Relaxed structures from a DFT study of Si vacancy in ZrSi (Cmcm)

They can include metastable forms and reference structures, such as a clean host or a free molecule. Learned potentials proposed many of the starting structures, and made any amorphous part.

A periodic cell (Si47Zr48), relaxed in r2SCAN:
95
Lattice="-7.5379 9.9448 0 7.5379 9.9448 0 7.5379 0 -11.2805" pbc="T T T"
Si 5.654 10.709 -10.358
Zr 5.654 3.518 -10.343
Zr 9.425 3.52 -10.342
Si 3.772 5.74 -10.342
Si 7.536 5.74 -10.342
Zr 3.781 8.498 -10.348
Zr 7.527 8.498 -10.348
Zr 11.306 8.498 -10.34
Si 1.896 10.723 -10.346
Si 9.412 10.723 -10.346
Si 13.192 10.715 -10.349
Zr 5.654 13.461 -10.341
Zr 9.421 13.465 -10.342
Si 3.768 15.683 -10.345
Si 7.54 15.683 -10.345
Zr 7.539 18.443 -10.34
Si 3.77 4.196 -8.462
Si 7.538 4.196 -8.462
Zr 1.885 6.414 -8.461
Zr 5.654 6.419 -8.459
Zr 9.423 6.413 -8.461
Si 1.885 9.174 -8.461
Si 5.654 9.174 -8.46
Si 9.423 9.174 -8.461
Zr -0.001 11.381 -8.467
Zr 3.771 11.381 -8.454
Zr 7.537 11.381 -8.454
Zr 11.309 11.381 -8.467
Si 3.77 14.14 -8.46
Si 7.538 14.14 -8.46
Zr 5.654 16.364 -8.463
Si 5.654 19.118 -8.462
Zr 1.887 3.52 -6.58
Zr 5.654 3.516 -6.58
Si 3.768 5.738 -6.577
Si 7.54 5.738 -6.577
Zr -0.011 8.498 -6.573
Zr 3.768 8.498 -6.582
Zr 7.539 8.498 -6.582
Si -1.884 10.709 -6.563
Si 1.873 10.723 -6.576
Si 5.654 10.715 -6.573
Si 9.434 10.722 -6.576
Zr 1.883 13.465 -6.579
Zr 5.654 13.463 -6.579
Si 3.772 15.685 -6.58
Si 7.536 15.685 -6.58
Zr 3.781 18.443 -6.573
Zr 3.767 1.441 -4.716
Si -0.001 4.2 -4.698
Si 3.774 4.198 -4.701
Zr 1.881 6.42 -4.698
Zr 5.654 6.414 -4.696
Si 1.885 9.174 -4.705
Si 5.654 9.167 -4.699
Si 9.423 9.174 -4.705
Zr 0.003 11.386 -4.715
Zr 3.762 11.383 -4.694
Zr 7.546 11.383 -4.694
Si -0.004 14.143 -4.701
Si 3.771 14.145 -4.698
Zr 1.889 16.365 -4.698
Zr 5.654 16.377 -4.704
Si -1.884 9.274 -4.613
Si 1.935 0.769 -2.821
Zr 1.894 3.524 -2.821
Si -0.009 5.744 -2.821
Si 3.767 5.737 -2.821
Zr -3.781 8.485 -2.821
Zr 0.013 8.485 -2.821
Zr 3.762 8.496 -2.821
Zr 7.546 8.496 -2.821
Si 1.835 10.714 -2.821
Si 5.654 10.71 -2.821
Zr -1.884 13.491 -2.821
Zr 1.876 13.469 -2.821
Zr 5.654 13.46 -2.821
Si 0.002 15.681 -2.821
Si 3.779 15.689 -2.821
Si -1.884 9.274 -1.028
Zr 0.008 1.438 -0.948
Si -0.001 4.2 -0.943
Si 3.774 4.198 -0.94
Zr -1.884 6.432 -0.937
Zr 1.881 6.42 -0.944
Si -5.653 9.174 -0.936
Si 1.885 9.174 -0.936
Si 5.654 9.167 -0.943
Zr -3.771 11.386 -0.926
Zr 0.003 11.386 -0.926
Zr 3.762 11.383 -0.948
Si -0.004 14.143 -0.94
Si 3.771 14.145 -0.943
Zr -1.884 16.359 -0.945
Zr 1.889 16.365 -0.944
